Relaxed structures: Pm-3m ScAl3(110) on I4/mmm Gd2BiO2(101)

6 cells of ScAl3(110) on 5 of Gd2BiO2(101), with [001] along [1-5-1]; the film is strained by −0.5% and −2.9% in the plane and +1.2% along its normal. The learned potential PET-MAD placed the film on the substrate, for up to three pairs of terminations. DFT then relaxed up to 6 Å on each side of the interface, with the rest of the substrate held and the rest of the film rigid, and the same atoms of each slab alone.

The interface (72 Al, 20 Bi, 40 Gd, 40 O and 24 Sc atoms), relaxed in r2SCAN+rVV10:
196
Lattice="-9.7052 -7.029 0 9.7052 -7.029 0 0 0 40.32" pbc="T T F"
O -0.004 -13.425 7.297
O -5.827 -6.396 7.297
O -1.945 -6.396 7.297
O 1.937 -6.396 7.297
O 5.819 -6.396 7.297
Gd -1.945 -12.502 7.747
Gd 1.937 -12.502 7.747
Gd -3.886 -5.473 7.747
Gd -0.004 -5.473 7.747
Gd 3.878 -5.473 7.747
Gd -5.826 -8.006 8.921
Gd -1.944 -8.006 8.921
Gd 1.938 -8.006 8.921
Gd 5.82 -8.006 8.921
Gd -0.003 -0.977 8.921
O -7.768 -6.992 9.195
O -3.886 -6.992 9.195
O -0.004 -6.992 9.195
O 3.878 -6.992 9.195
O 7.761 -6.992 9.195
Bi -3.898 -10.686 9.806
Bi -0.016 -10.686 9.806
Bi 3.867 -10.686 9.806
Bi -1.957 -3.657 9.806
Bi 1.925 -3.657 9.806
O -5.825 -7.515 11.035
O -1.943 -7.515 11.035
O 1.939 -7.515 11.035
O 5.821 -7.515 11.035
O -0.002 -0.486 11.035
Gd -7.767 -6.465 11.437
Gd -3.885 -6.465 11.437
Gd -0.003 -6.465 11.437
Gd 3.879 -6.465 11.437
Gd 7.761 -6.465 11.437
Gd -5.823 -9.215 12.547
Gd -1.941 -9.215 12.547
Gd 1.941 -9.215 12.547
Gd 5.823 -9.215 12.547
Gd 0 -2.186 12.547
O -7.764 -8.131 12.858
O -3.882 -8.131 12.858
O 0 -8.131 12.858
O 3.882 -8.131 12.858
O 7.764 -8.131 12.858
Bi 0 -11.914 13.791
Bi -5.823 -4.885 13.791
Bi -1.941 -4.885 13.791
Bi 1.941 -4.885 13.791
Bi 5.823 -4.885 13.791
O -5.823 -8.667 14.724
O -1.941 -8.667 14.724
O 1.941 -8.667 14.724
O 5.823 -8.667 14.724
O 0 -1.638 14.724
Gd -7.764 -7.584 15.036
Gd -3.882 -7.583 15.036
Gd 0 -7.583 15.036
Gd 3.882 -7.583 15.036
Gd 7.764 -7.583 15.036
Gd 3.87 -3.382 16.182
Gd -3.874 -3.285 16.237
Gd 0.025 -3.349 16.229
Gd -1.949 -10.327 16.271
Gd 1.949 -10.274 16.295
O -3.913 -9.274 16.559
O -0.018 -9.223 16.62
O 3.892 -9.194 16.598
O -1.893 -2.236 16.583
O 1.961 -2.246 16.593
Bi -1.992 -6.037 17.47
Bi -6.071 -5.938 17.474
Bi 0.04 -12.976 17.644
Bi 2.038 -6.051 17.56
Bi 6.172 -6.007 17.603
O 5.819 -9.692 18.387
O 3.898 -3.038 18.445
O -1.981 -9.798 18.531
O 1.965 -9.631 18.501
O 0.05 -2.945 18.477
Gd -3.986 -8.833 18.727
Gd 3.95 -8.549 18.748
Gd -0.069 -8.636 18.768
Gd 1.989 -2.021 18.824
Gd -1.864 -1.756 18.787
Gd -3.887 -4.356 19.789
Gd 3.964 -4.703 19.917
Gd -0.136 -4.564 19.99
Gd -1.962 -11.353 20.128
Gd 2.062 -11.06 20.091
O -1.973 -3.438 20.198
O -4.022 -10.319 20.545
O -0.045 -10.21 20.591
O 4.092 -10.115 20.567
O 2.03 -3.848 20.615
Bi -9.232 -6.95 20.702
Bi -5.986 -6.891 20.674
Bi -2.537 -6.945 20.705
Bi 5.965 -7.03 21.147
Bi 1.51 -7.292 21.263
Al 0.215 -9.941 22.447
Sc 4.93 -9.675 22.454
Sc -4.267 -9.602 22.479
Sc 1.976 -4.66 22.626
Sc 1.998 -12.217 23.023
Sc -1.053 -7.274 23.009
Sc 8.427 -7.224 22.959
Al 3.663 -7.103 23.005
Al -2.918 -4.885 22.96
Al 0.286 -2.496 23.04
Al -2.758 -11.895 23.12
Al -6.036 -7.428 23.288
Al 2.714 -9.635 24.222
Al 4.437 -4.83 24.242
Al -2.005 -9.596 24.341
Al -0.412 -4.845 24.3
Al -2.126 -2.578 24.316
Al -0.408 -11.976 24.441
Al -3.588 -7.295 24.382
Al 6.024 -7.307 24.411
Al -5.261 -4.914 24.395
Al 2.825 -2.607 24.392
Al -8.564 -7.314 24.508
Al 1.258 -7.2 24.453
Al -4.449 -9.593 25.799
Sc 0.394 -9.594 25.842
Al 5.202 -9.635 25.765
Al 2.029 -4.893 25.793
Sc -2.856 -11.954 25.897
Al 2.003 -11.929 25.866
Al -1.199 -7.27 25.852
Sc 3.635 -7.262 25.865
Al 8.441 -7.28 25.875
Sc -2.819 -4.942 25.884
Sc 0.357 -2.588 25.935
Sc -6.09 -7.242 25.967
Al -0.413 -11.95 27.307
Al -2.039 -9.594 27.295
Al 2.823 -9.62 27.272
Al -8.534 -7.258 27.327
Al -3.631 -7.286 27.289
Al 1.206 -7.261 27.308
Al 6.04 -7.276 27.305
Al -5.271 -4.891 27.294
Al -0.404 -4.937 27.29
Al 4.416 -4.901 27.279
Al -2.082 -2.562 27.277
Al 2.826 -2.593 27.296
Al -2.847 -11.95 28.774
Sc 2.004 -11.948 28.78
Sc -4.466 -9.605 28.78
Al 0.388 -9.607 28.774
Sc 5.239 -9.605 28.78
Al -6.082 -7.264 28.774
Sc -1.231 -7.262 28.78
Al 3.623 -7.264 28.774
Sc 8.475 -7.262 28.78
Al -2.847 -4.921 28.774
Sc 2.004 -4.919 28.78
Al 0.388 -2.578 28.774
Al -0.407 -11.963 30.255
Al -2.053 -9.592 30.257
Al 2.828 -9.62 30.255
Al -3.642 -7.277 30.255
Al 6.063 -7.277 30.255
Al -8.523 -7.249 30.257
Al 1.182 -7.249 30.257
Al -5.288 -4.906 30.257
Al -0.407 -4.934 30.255
Al 4.417 -4.906 30.257
Al -2.053 -2.563 30.257
Al 2.828 -2.591 30.255
Sc -2.849 -11.949 31.644
Sc 0.386 -9.606 31.644
Sc -6.084 -7.263 31.644
Sc 3.621 -7.263 31.644
Sc -2.849 -4.92 31.644
Sc 0.386 -2.577 31.644
Al 2.004 -11.949 31.859
Al -4.466 -9.606 31.859
Al 5.239 -9.606 31.859
Al -1.231 -7.263 31.859
Al 8.475 -7.263 31.859
Al 2.004 -4.92 31.859
Al -0.387 -11.999 33.112
Al 2.848 -9.656 33.112
Al -2.072 -9.558 33.112
Al -3.622 -7.313 33.112
Al 6.083 -7.313 33.112
Al -8.542 -7.215 33.112
Al 1.163 -7.215 33.112
Al -0.387 -4.97 33.112
Al -5.307 -4.872 33.112
Al 4.399 -4.872 33.112
Al 2.848 -2.627 33.112
Al -2.072 -2.529 33.112

The strained slab of Pm-3m ScAl3(110) alone (72 Al and 24 Sc atoms), relaxed in r2SCAN+rVV10:
96
Lattice="-9.7052 -7.029 0 9.7052 -7.029 0 0 0 24" pbc="T T F"
Sc 2.011 -11.927 6.923
Sc -4.459 -9.584 6.923
Sc 5.246 -9.584 6.923
Sc -1.224 -7.241 6.923
Sc 8.481 -7.241 6.923
Sc 2.011 -4.898 6.923
Al -2.841 -11.926 6.958
Al 0.393 -9.584 6.958
Al -6.077 -7.241 6.958
Al 3.629 -7.24 6.958
Al -2.841 -4.897 6.957
Al 0.394 -2.554 6.958
Al -0.417 -11.926 8.363
Al -2.031 -9.585 8.363
Al 2.818 -9.583 8.362
Al -8.501 -7.242 8.363
Al -3.652 -7.24 8.362
Al 1.204 -7.242 8.363
Al 6.053 -7.24 8.362
Al -5.266 -4.899 8.362
Al -0.417 -4.897 8.362
Al 4.439 -4.899 8.363
Al -2.031 -2.556 8.363
Al 2.818 -2.554 8.363
Al 2.012 -11.928 9.838
Al -4.458 -9.585 9.838
Al 5.247 -9.585 9.838
Al -1.224 -7.242 9.838
Al 8.482 -7.242 9.838
Al 2.012 -4.899 9.838
Sc -2.841 -11.928 9.9
Sc 0.394 -9.585 9.9
Sc -6.076 -7.242 9.9
Sc 3.629 -7.242 9.9
Sc -2.841 -4.899 9.9
Sc 0.394 -2.556 9.9
Al -0.405 -11.941 11.289
Al -2.042 -9.572 11.29
Al 2.831 -9.598 11.289
Al -3.64 -7.255 11.289
Al 6.066 -7.255 11.289
Al -8.512 -7.229 11.29
Al 1.193 -7.229 11.29
Al -5.277 -4.886 11.29
Al -0.405 -4.912 11.289
Al 4.428 -4.886 11.29
Al 2.831 -2.569 11.289
Al -2.042 -2.543 11.29
Al -2.84 -11.93 12.764
Sc 2.012 -11.928 12.77
Sc -4.458 -9.585 12.77
Al 0.395 -9.587 12.764
Sc 5.247 -9.585 12.77
Al -6.075 -7.244 12.764
Sc -1.223 -7.242 12.77
Al 3.63 -7.244 12.764
Sc 8.482 -7.242 12.77
Al -2.84 -4.901 12.764
Sc 2.012 -4.899 12.77
Al 0.395 -2.558 12.764
Al -0.4 -11.942 14.245
Al -2.046 -9.572 14.247
Al 2.835 -9.599 14.245
Al -3.635 -7.256 14.245
Al 6.07 -7.256 14.245
Al -8.516 -7.229 14.247
Al 1.19 -7.229 14.247
Al -5.281 -4.886 14.247
Al -0.4 -4.913 14.245
Al 4.425 -4.886 14.247
Al 2.835 -2.57 14.245
Al -2.046 -2.543 14.247
Sc -2.842 -11.929 15.634
Sc 0.394 -9.586 15.634
Sc -6.077 -7.243 15.634
Sc 3.628 -7.243 15.634
Sc -2.842 -4.9 15.634
Sc 0.394 -2.557 15.634
Al 2.012 -11.928 15.849
Al -4.458 -9.585 15.849
Al 5.247 -9.585 15.849
Al -1.223 -7.242 15.849
Al 8.482 -7.242 15.849
Al 2.012 -4.899 15.849
Al -0.38 -11.979 17.103
Al 2.855 -9.636 17.103
Al -2.064 -9.537 17.103
Al -3.615 -7.293 17.103
Al 6.09 -7.293 17.103
Al -8.534 -7.194 17.103
Al 1.171 -7.194 17.103
Al -5.299 -4.851 17.103
Al -0.38 -4.949 17.103
Al 4.406 -4.851 17.103
Al 2.855 -2.606 17.103
Al -2.064 -2.508 17.103

The interface (72 Al, 20 Bi, 40 Gd, 40 O and 24 Sc atoms), relaxed in r2SCAN+rVV10:
196
Lattice="-9.7052 -7.029 0 9.7052 -7.029 0 0 0 40.32" pbc="T T F"
Gd -5.821 -8.615 7.518
Gd -1.939 -8.615 7.518
Gd 1.943 -8.615 7.518
Gd 5.825 -8.615 7.518
O -7.764 -7.663 7.453
O -3.882 -7.663 7.453
O 0 -7.663 7.453
O 3.882 -7.663 7.453
O 7.764 -7.663 7.453
Gd 0.002 -1.586 7.518
Bi -3.887 -11.106 8.804
Bi -0.005 -11.106 8.804
Bi 3.877 -11.106 8.804
Bi -1.946 -4.077 8.804
Bi 1.936 -4.077 8.804
O -5.824 -7.757 9.423
O -1.942 -7.757 9.423
O 1.94 -7.757 9.423
O 5.822 -7.757 9.423
O -0.001 -0.728 9.423
Gd -7.766 -6.709 9.578
Gd -3.884 -6.709 9.578
Gd -0.002 -6.709 9.578
Gd 3.88 -6.709 9.578
Gd 7.762 -6.709 9.578
Gd -5.824 -9.262 11.08
Gd -1.941 -9.262 11.08
Gd 1.941 -9.262 11.08
Gd 5.823 -9.262 11.08
Gd 0 -2.233 11.08
O -7.765 -8.133 11.287
O -3.883 -8.133 11.287
O -0.001 -8.133 11.287
O 3.881 -8.133 11.287
O 7.763 -8.133 11.287
Bi 0 -11.914 12.223
Bi -5.823 -4.885 12.223
Bi -1.941 -4.885 12.223
Bi 1.941 -4.885 12.223
Bi 5.823 -4.885 12.223
O -5.823 -8.667 13.156
O -1.941 -8.667 13.156
O 1.941 -8.667 13.156
O 5.823 -8.667 13.156
O 0 -1.638 13.156
Gd -7.764 -7.584 13.467
Gd -3.882 -7.583 13.467
Gd 0 -7.583 13.467
Gd 3.882 -7.583 13.467
Gd 7.764 -7.583 13.467
Gd -1.941 -10.287 14.71
Gd 1.941 -10.287 14.71
Gd -3.882 -3.258 14.71
Gd 0 -3.258 14.71
Gd 3.882 -3.258 14.71
O -3.882 -9.203 15.021
O 0 -9.203 15.021
O 3.882 -9.203 15.021
O -1.941 -2.174 15.021
O 1.941 -2.174 15.021
Bi 1.994 -5.865 15.65
Bi -2.01 -5.891 15.748
Bi 5.976 -5.909 15.897
Bi 0.024 -12.948 16.03
Bi -6.04 -5.96 16.09
O -5.866 -9.753 16.918
O -1.966 -9.709 16.923
O 1.928 -9.722 16.927
O 5.861 -9.703 16.867
O 0.023 -2.731 16.913
Gd -3.925 -8.614 17.129
Gd -0.022 -8.593 17.128
Gd 3.911 -8.628 17.152
Gd -1.905 -1.583 17.183
Gd 1.924 -1.649 17.23
Gd -3.818 -4.318 18.323
Gd -0.029 -4.391 18.438
Gd 3.854 -4.417 18.405
Gd -1.984 -11.212 18.606
Gd 1.919 -11.209 18.63
O 3.94 -10.286 18.734
O -3.98 -10.245 18.715
O -0.043 -10.146 18.817
O -1.878 -3.188 18.77
O 1.927 -3.289 18.892
Bi 1.971 -6.928 19.095
Bi -2.241 -6.92 19.386
Bi 6.096 -6.975 19.619
Bi -0.068 -13.854 19.95
Bi -6.531 -6.997 20.631
O -3.733 -3.83 20.573
Gd -4.229 -9.405 20.712
Gd -0.066 -9.06 20.72
O 1.985 -10.178 20.826
Gd 4.175 -9.437 20.753
O -0.128 -4.088 20.777
O 3.969 -4.052 20.811
O -2.098 -10.115 20.858
Gd -1.862 -2.55 20.93
Gd 1.894 -3.138 21.152
Al -3.265 -5.347 21.442
Al 2.466 -6.699 21.674
Al -0.546 -5.184 22.271
Al 4.344 -4.972 22.398
Al 5.762 -7.339 22.534
Al 2.095 -10.156 22.668
Al -2.234 -10.083 22.72
Al 0.637 -0.608 22.698
Al -0.749 -12.363 22.814
Al -3.933 -7.515 22.94
Al -5.679 -5.168 22.855
Al 0.677 -7.567 23.149
Al 4.95 -9.842 23.94
Al 1.752 -5.118 23.911
Al -4.803 -9.907 24.036
Al 8.03 -7.628 24.049
Al 1.582 -12.352 24.123
Sc -6.515 -7.656 24.097
Al -1.646 -7.649 24.163
Sc 3.298 -7.562 24.154
Sc -3.116 -5.184 24.199
Sc 0 -2.908 24.22
Sc 6.479 -5.227 24.261
Sc -0.018 -9.988 24.371
Al 2.474 -9.976 25.596
Al 5.684 -7.573 25.633
Al -5.644 -5.264 25.616
Al -0.724 -5.305 25.58
Al 4.066 -5.234 25.61
Al -2.413 -2.882 25.61
Al 2.465 -2.914 25.579
Al 0.819 -0.596 25.633
Al -0.804 -12.329 25.679
Al -2.434 -9.935 25.667
Al -4.046 -7.587 25.657
Al 0.856 -7.621 25.74
Sc 1.637 -12.3 27.099
Sc -4.842 -9.954 27.085
Al 0.022 -9.961 27.144
Sc 4.878 -9.936 27.059
Al -6.458 -7.607 27.061
Sc -1.596 -7.606 27.122
Al 3.276 -7.588 27.081
Sc 8.105 -7.617 27.096
Al -3.203 -5.25 27.078
Al 6.476 -5.266 27.116
Sc 1.654 -5.242 27.061
Al 0.023 -2.921 27.089
Al -0.782 -12.297 28.569
Al 2.453 -9.954 28.569
Al -2.411 -9.94 28.572
Al -8.882 -7.596 28.572
Al -4.017 -7.612 28.569
Al 0.824 -7.596 28.572
Al 5.688 -7.612 28.569
Al -5.647 -5.253 28.572
Al -0.782 -5.269 28.569
Al 4.059 -5.253 28.572
Al -2.411 -2.91 28.572
Al 2.453 -2.925 28.569
Al 1.637 -12.29 30.04
Al -4.833 -9.947 30.04
Sc 0.02 -9.945 29.962
Al 4.872 -9.947 30.04
Sc -6.45 -7.603 29.962
Al -1.598 -7.604 30.04
Sc 3.255 -7.602 29.962
Al 8.107 -7.604 30.04
Sc -3.215 -5.26 29.962
Al 1.637 -5.261 30.04
Sc 6.49 -5.26 29.962
Sc 0.02 -2.917 29.962
Al -0.794 -12.284 31.516
Al -2.4 -9.95 31.517
Al 2.441 -9.941 31.516
Al -8.87 -7.607 31.517
Al -4.029 -7.598 31.516
Al 0.835 -7.607 31.517
Al 5.676 -7.598 31.516
Al -5.635 -5.264 31.517
Al -0.794 -5.255 31.516
Al 4.07 -5.264 31.517
Al -2.4 -2.921 31.517
Al 2.441 -2.912 31.516
Al 0.021 -9.943 32.923
Al -6.45 -7.6 32.923
Al 3.256 -7.6 32.923
Al -3.214 -5.257 32.923
Al 6.491 -5.257 32.923
Al 0.021 -2.914 32.923
Sc 1.634 -12.286 32.971
Sc -4.837 -9.943 32.971
Sc 4.869 -9.943 32.971
Sc -1.601 -7.6 32.971
Sc 8.104 -7.6 32.971
Sc 1.634 -5.257 32.971

The strained slab of Pm-3m ScAl3(110) alone (72 Al and 24 Sc atoms), relaxed in r2SCAN+rVV10:
96
Lattice="-9.7052 -7.029 0 9.7052 -7.029 0 0 0 24" pbc="T T F"
Al -0.748 -12.368 6.899
Al 2.488 -10.025 6.899
Al -2.436 -9.922 6.897
Al -3.981 -7.681 6.899
Al 5.723 -7.679 6.896
Al -8.907 -7.579 6.897
Al 0.802 -7.58 6.896
Al -0.748 -5.34 6.898
Al -5.669 -5.236 6.897
Al 4.035 -5.234 6.897
Al 2.486 -2.994 6.898
Al -2.434 -2.891 6.897
Al 4.875 -9.972 8.15
Al 1.641 -5.287 8.15
Al 1.641 -12.316 8.151
Al -4.831 -9.973 8.151
Al -1.595 -7.63 8.152
Al 8.109 -7.63 8.158
Sc 0.024 -9.972 8.361
Sc -6.447 -7.629 8.359
Sc 3.258 -7.629 8.36
Sc -3.211 -5.284 8.36
Sc 6.494 -5.285 8.361
Sc 0.024 -2.944 8.36
Al -0.769 -12.329 9.757
Al -2.417 -9.957 9.753
Al 2.467 -9.986 9.755
Al -8.887 -7.614 9.753
Al -4.004 -7.643 9.755
Al 0.818 -7.614 9.753
Al 5.702 -7.644 9.754
Al -5.652 -5.271 9.753
Al -0.769 -5.3 9.755
Al 4.053 -5.273 9.754
Al 2.467 -2.959 9.756
Al -2.417 -2.928 9.754
Sc 1.642 -12.314 11.242
Sc -4.828 -9.97 11.243
Al 0.026 -9.973 11.223
Sc 4.877 -9.971 11.242
Al -6.445 -7.63 11.222
Sc -1.593 -7.628 11.243
Al 3.259 -7.63 11.222
Sc 8.112 -7.628 11.243
Al -3.211 -5.287 11.223
Sc 1.642 -5.285 11.243
Al 6.494 -5.287 11.223
Al 0.025 -2.944 11.223
Al -0.777 -12.323 12.703
Al -2.406 -9.966 12.705
Al 2.458 -9.98 12.703
Al -8.876 -7.622 12.705
Al -4.012 -7.638 12.703
Al 0.829 -7.622 12.705
Al 5.693 -7.637 12.703
Al -5.641 -5.279 12.705
Al -0.777 -5.295 12.703
Al 4.064 -5.279 12.705
Al 2.458 -2.951 12.703
Al -2.406 -2.936 12.705
Sc 0.025 -9.972 14.095
Sc -6.445 -7.628 14.095
Sc 3.26 -7.628 14.095
Sc -3.21 -5.285 14.095
Sc 6.495 -5.285 14.095
Sc 0.025 -2.943 14.095
Al 1.642 -12.316 14.174
Al -4.828 -9.973 14.174
Al 4.877 -9.973 14.174
Al -1.593 -7.63 14.174
Al 8.113 -7.63 14.174
Al 1.642 -5.287 14.174
Al -0.789 -12.31 15.649
Al -2.395 -9.976 15.65
Al 2.446 -9.967 15.649
Al -8.865 -7.633 15.65
Al -4.024 -7.624 15.649
Al 0.84 -7.633 15.65
Al 5.681 -7.624 15.649
Al -5.63 -5.29 15.65
Al -0.789 -5.281 15.649
Al 4.075 -5.29 15.65
Al -2.395 -2.947 15.65
Al 2.446 -2.938 15.649
Sc 1.639 -12.312 17.104
Sc -4.831 -9.969 17.104
Al 0.026 -9.969 17.056
Sc 4.874 -9.969 17.104
Al -6.444 -7.626 17.056
Sc -1.596 -7.626 17.104
Al 3.261 -7.626 17.056
Sc 8.109 -7.626 17.104
Al -3.209 -5.283 17.056
Sc 1.639 -5.283 17.104
Al 6.496 -5.283 17.056
Al 0.026 -2.94 17.056

The interface (72 Al, 20 Bi, 40 Gd, 40 O and 24 Sc atoms), relaxed in r2SCAN+rVV10:
196
Lattice="-9.7052 -7.029 0 9.7052 -7.029 0 0 0 40.32" pbc="T T F"
Gd -5.821 -8.615 7.428
Gd -1.939 -8.615 7.428
Gd 1.943 -8.615 7.428
Gd 5.825 -8.615 7.428
O -7.764 -7.663 7.362
O -3.882 -7.663 7.362
O 0 -7.663 7.362
O 3.882 -7.663 7.362
O 7.764 -7.663 7.362
Gd 0.002 -1.586 7.428
Bi -3.887 -11.106 8.713
Bi -0.005 -11.106 8.713
Bi 3.877 -11.106 8.713
Bi -1.946 -4.077 8.713
Bi 1.936 -4.077 8.713
O -5.824 -7.757 9.332
O -1.942 -7.757 9.332
O 1.94 -7.757 9.332
O 5.822 -7.757 9.332
O -0.001 -0.728 9.332
Gd -7.766 -6.709 9.487
Gd -3.884 -6.709 9.487
Gd -0.002 -6.709 9.487
Gd 3.88 -6.709 9.487
Gd 7.762 -6.709 9.487
Gd -5.824 -9.262 10.989
Gd -1.941 -9.262 10.989
Gd 1.941 -9.262 10.989
Gd 5.823 -9.262 10.989
Gd 0 -2.233 10.989
O -7.765 -8.133 11.196
O -3.883 -8.133 11.196
O -0.001 -8.133 11.196
O 3.881 -8.133 11.196
O 7.763 -8.133 11.196
Bi 0 -11.914 12.132
Bi -5.823 -4.885 12.132
Bi -1.941 -4.885 12.132
Bi 1.941 -4.885 12.132
Bi 5.823 -4.885 12.132
O -5.823 -8.667 13.065
O -1.941 -8.667 13.065
O 1.941 -8.667 13.065
O 5.823 -8.667 13.065
O 0 -1.638 13.065
Gd -7.764 -7.584 13.376
Gd -3.882 -7.583 13.376
Gd 0 -7.583 13.376
Gd 3.882 -7.583 13.376
Gd 7.764 -7.583 13.376
Gd -1.941 -10.287 14.619
Gd 1.941 -10.287 14.619
Gd -3.882 -3.258 14.619
Gd 0 -3.258 14.619
Gd 3.882 -3.258 14.619
O -3.882 -9.203 14.93
O 0 -9.203 14.93
O 3.882 -9.203 14.93
O -1.941 -2.174 14.93
O 1.941 -2.174 14.93
Bi -0.139 -12.963 15.706
Bi -5.851 -5.941 15.698
Bi -1.832 -5.915 15.693
Bi 5.72 -5.95 15.89
Bi 2.104 -5.942 15.92
O 5.835 -9.807 16.807
O -5.835 -9.732 16.828
O -1.953 -9.669 16.792
O 1.969 -9.73 16.783
O 0 -2.756 16.838
Gd 0.012 -8.587 17.013
Gd 3.909 -8.684 17.111
Gd -3.909 -8.594 17.06
Gd 1.933 -1.584 17.073
Gd -1.936 -1.714 17.177
Gd -3.873 -4.592 18.081
Gd 1.857 -11.516 18.174
Gd -1.944 -11.353 18.333
O 0.04 -10.315 18.435
Gd 0.111 -4.423 18.368
O 3.898 -10.462 18.569
O -3.886 -10.221 18.648
Gd 3.875 -4.176 18.576
O -1.973 -3.47 18.693
O 1.938 -3.155 18.694
Bi -5.942 -6.867 19.341
Bi 9.21 -7.059 19.791
Bi -1.837 -6.773 19.807
Bi 2.432 -6.998 19.858
Bi 6.003 -7.245 20.083
O -1.813 -10.463 20.326
Gd 0.046 -9.367 20.41
O 1.675 -10.991 20.566
Gd 3.637 -10.058 20.627
Gd -3.577 -9.325 20.606
O 0.308 -3.997 20.644
Gd 1.796 -2.167 20.68
O 3.888 -3.094 20.824
Gd -1.892 -3.304 20.894
O -4.085 -3.806 21.493
Sc 1.022 -4.955 22.332
Sc 1.207 -11.933 22.368
Sc 7.796 -7.185 22.682
Sc -5.464 -9.809 22.814
Al 2.979 -7.338 22.775
Al -6.713 -7.161 22.841
Sc -1.868 -7.147 22.827
Al -3.809 -5.112 22.751
Al 6.105 -4.876 22.905
Sc 4.875 -9.514 23.093
Al -0.394 -9.6 23.221
Al -0.277 -2.405 23.208
Al -2.839 -9.589 24.25
Al 2.13 -9.595 24.193
Al -4.393 -7.336 24.22
Al -6.082 -4.878 24.212
Al -1.156 -4.783 24.217
Al -1.148 -11.927 24.294
Al -9.186 -7.16 24.3
Al 0.538 -7.21 24.265
Al 3.587 -5.014 24.267
Al 2.023 -2.626 24.347
Al 5.394 -7.151 24.369
Al -2.611 -2.429 24.487
Al 1.292 -11.886 25.729
Al -1.964 -7.205 25.728
Sc -3.596 -4.87 25.724
Al -5.223 -9.608 25.761
Al 4.532 -9.556 25.845
Sc 2.913 -7.273 25.823
Sc -6.779 -7.239 25.821
Al 7.802 -7.171 25.8
Al 1.259 -4.915 25.753
Sc -0.341 -9.546 25.917
Sc 6.122 -4.866 25.864
Sc -0.299 -2.522 25.976
Al -1.129 -11.912 27.241
Al 2.112 -9.585 27.243
Al -2.787 -9.546 27.236
Al -9.219 -7.177 27.239
Al -4.368 -7.223 27.227
Al 0.481 -7.199 27.237
Al 5.34 -7.227 27.246
Al -5.993 -4.88 27.228
Al -1.147 -4.901 27.23
Al 3.685 -4.887 27.229
Al -2.759 -2.54 27.283
Al 2.118 -2.549 27.269
Sc 1.286 -11.906 28.722
Sc -5.184 -9.563 28.722
Al -0.331 -9.565 28.716
Sc 4.521 -9.563 28.722
Al -6.801 -7.222 28.716
Sc -1.949 -7.22 28.722
Al 2.904 -7.222 28.716
Sc 7.756 -7.22 28.722
Al -3.566 -4.879 28.716
Sc 1.286 -4.877 28.722
Al 6.139 -4.879 28.716
Al -0.331 -2.536 28.716
Al -1.126 -11.92 30.197
Al -2.772 -9.55 30.199
Al 2.109 -9.577 30.197
Al -9.242 -7.207 30.199
Al -4.361 -7.234 30.197
Al 0.463 -7.207 30.199
Al 5.344 -7.234 30.197
Al -6.007 -4.864 30.199
Al -1.126 -4.891 30.197
Al 3.699 -4.864 30.199
Al -2.772 -2.521 30.199
Al 2.109 -2.549 30.197
Sc -0.333 -9.564 31.586
Sc -6.803 -7.221 31.586
Sc 2.902 -7.221 31.586
Sc -3.568 -4.878 31.586
Sc 6.138 -4.878 31.586
Sc -0.333 -2.535 31.586
Al 1.286 -11.907 31.801
Al -5.184 -9.564 31.801
Al 4.521 -9.564 31.801
Al -1.949 -7.221 31.801
Al 7.756 -7.221 31.801
Al 1.286 -4.878 31.801
Al -1.106 -11.957 33.055
Al 2.129 -9.614 33.055
Al -2.79 -9.515 33.054
Al -4.341 -7.271 33.055
Al 5.364 -7.271 33.055
Al -9.261 -7.172 33.054
Al 0.445 -7.172 33.054
Al -1.106 -4.928 33.055
Al -6.026 -4.829 33.054
Al 3.68 -4.829 33.054
Al 2.129 -2.585 33.055
Al -2.79 -2.486 33.054
